Relaxed structures: Cmc21 Rb2S3(100) on F-43m ZnTe(110)

1 cell of Rb2S3(100) on 3 of ZnTe(110), with [001] along [1-1-2]; the film is strained by +1.7% and −2.4% in the plane and +0.0% along its normal. The learned potential PET-MAD placed the film on the substrate, for up to three pairs of terminations. DFT then relaxed up to 6 Å on each side of the interface, with the rest of the substrate held and the rest of the film rigid, and the same atoms of each slab alone.

The interface (20 Rb, 30 S, 27 Te and 27 Zn atoms), relaxed in r2SCAN+rVV10:
104
Lattice="4.303 6.0853 0 -8.606 6.0853 0 0 0 50.4" pbc="T T F"
Te -2.155 4.4 6.58
Te 2.148 4.4 6.58
Te -2.155 10.485 6.58
Zn -4.308 5.62 7.308
Zn -0.005 5.62 7.308
Zn -4.308 11.705 7.308
Zn -2.153 3.059 8.841
Zn 2.15 3.059 8.841
Zn -2.153 9.144 8.841
Te -0.003 1.528 8.946
Te -4.306 7.613 8.946
Te -0.003 7.614 8.946
Te -2.151 4.547 11.049
Te 2.152 4.547 11.049
Te -2.151 10.633 11.049
Zn -4.302 6.075 11.093
Zn 0.001 6.075 11.093
Zn -4.302 12.16 11.093
Te 0 1.521 13.215
Zn -2.151 3.043 13.215
Zn 2.151 3.043 13.215
Te -4.303 7.607 13.215
Te 0 7.607 13.215
Zn -2.151 9.128 13.215
Zn 0 0 15.367
Te -6.454 4.564 15.367
Te -2.151 4.564 15.367
Te 2.151 4.564 15.367
Zn -4.303 6.085 15.367
Zn 0 6.085 15.367
Te 0 1.521 17.518
Zn -2.151 3.043 17.518
Zn 2.151 3.043 17.518
Te -4.303 7.607 17.518
Te 0 7.607 17.518
Zn -2.151 9.128 17.518
Te 2.167 4.546 19.7
Te -2.141 4.581 19.657
Zn -8.6 6.088 19.653
Zn -4.318 6.074 19.663
Zn 0.024 6.08 19.66
Te -2.165 10.63 19.674
Te 0.007 1.587 21.791
Zn -2.166 3.126 21.846
Te 0.027 7.641 21.773
Zn -2.172 9.066 21.806
Te -4.319 7.536 21.85
Zn -6.4 9.14 21.899
Zn -4.276 11.726 23.347
Zn -4.357 5.855 23.899
Zn 0.001 6.121 23.891
Te -2.073 4.512 24.048
Te -2.201 10.423 24.042
Te 2.127 4.544 24.099
S -4.829 7.281 25.738
S 0.171 7.656 25.682
Rb -1.169 1.059 26.883
Rb -2.465 8.832 27.245
Rb -3.11 4.493 27.32
S -5.815 6.247 27.266
S -0.145 6.44 27.372
Rb 2.127 3.337 27.489
S -4.786 6.768 29.013
S 0.194 7.744 28.966
S -0.577 3.636 29.318
S -4.123 10.913 29.302
S -4.476 9.659 30.946
S -1.584 2.949 31.017
Rb -5.538 4.102 31.012
Rb 1.675 5.682 30.99
Rb -2.083 6.225 30.986
Rb -7.322 7.483 31.004
S -0.522 3.694 32.66
S -4.177 10.828 32.659
S -4.823 6.739 33.047
S 0.131 7.787 33.049
Rb -1.214 1.066 34.721
Rb 2.199 3.206 34.719
Rb -3.026 4.442 34.72
S -5.864 6.052 34.719
S -0.163 6.569 34.719
Rb -2.634 8.724 34.72
S -4.825 6.737 36.392
S 0.126 7.786 36.391
S -0.52 3.696 36.78
S -4.172 10.83 36.782
S -1.561 3.009 38.451
Rb -5.517 4.109 38.453
Rb 1.669 5.681 38.453
Rb -2.104 6.249 38.451
Rb -7.329 7.485 38.452
S -4.466 9.612 38.452
S -0.58 3.752 40.15
S -4.09 10.792 40.147
S -4.78 6.762 40.479
S 0.146 7.839 40.478
Rb -1.146 1.056 41.975
Rb 2.172 3.281 41.976
S -5.955 6.185 42.113
S -0.01 6.539 42.112
Rb -3.088 4.607 42.484
Rb -2.448 8.717 42.484
S -5.141 7.034 43.807
S 0.527 7.591 43.806

The strained slab of Cmc21 Rb2S3(100) alone (20 Rb and 30 S atoms), relaxed in r2SCAN+rVV10:
50
Lattice="4.303 6.0853 0 -8.606 6.0853 0 0 0 32" pbc="T T F"
S -5.135 7.011 6.938
S 0.493 7.596 6.936
Rb -3.099 4.601 8.242
Rb -2.454 8.711 8.237
S -5.954 6.173 8.637
S -0.019 6.544 8.637
Rb -1.156 1.068 8.745
Rb 2.177 3.275 8.761
S -4.757 6.761 10.264
S 0.136 7.869 10.263
S -0.575 3.755 10.588
S -4.087 10.809 10.587
S -1.57 2.982 12.27
Rb -5.519 4.1 12.261
Rb 1.658 5.703 12.279
Rb -2.118 6.261 12.254
Rb -7.307 7.474 12.283
S -4.492 9.609 12.264
S -0.525 3.691 13.94
S -4.18 10.825 13.939
S -4.826 6.736 14.328
S 0.128 7.784 14.33
Rb -1.217 1.063 16.001
Rb 2.196 3.203 15.999
Rb -3.029 4.439 16
S -5.867 6.049 15.999
S -0.166 6.567 16
Rb -2.637 8.721 16.001
S -4.828 6.734 17.673
S 0.123 7.783 17.672
S -0.523 3.693 18.06
S -4.175 10.827 18.062
S -1.564 3.006 19.732
Rb -5.52 4.106 19.733
Rb 1.666 5.678 19.733
Rb -2.107 6.246 19.732
Rb -7.332 7.482 19.733
S -4.469 9.609 19.732
S -0.583 3.749 21.43
S -4.093 10.789 21.427
S -4.783 6.759 21.759
S 0.143 7.836 21.759
Rb -1.149 1.053 23.256
Rb 2.169 3.278 23.256
S -5.958 6.182 23.394
S -0.013 6.536 23.393
Rb -3.091 4.604 23.765
Rb -2.451 8.714 23.765
S -5.144 7.031 25.087
S 0.525 7.588 25.087
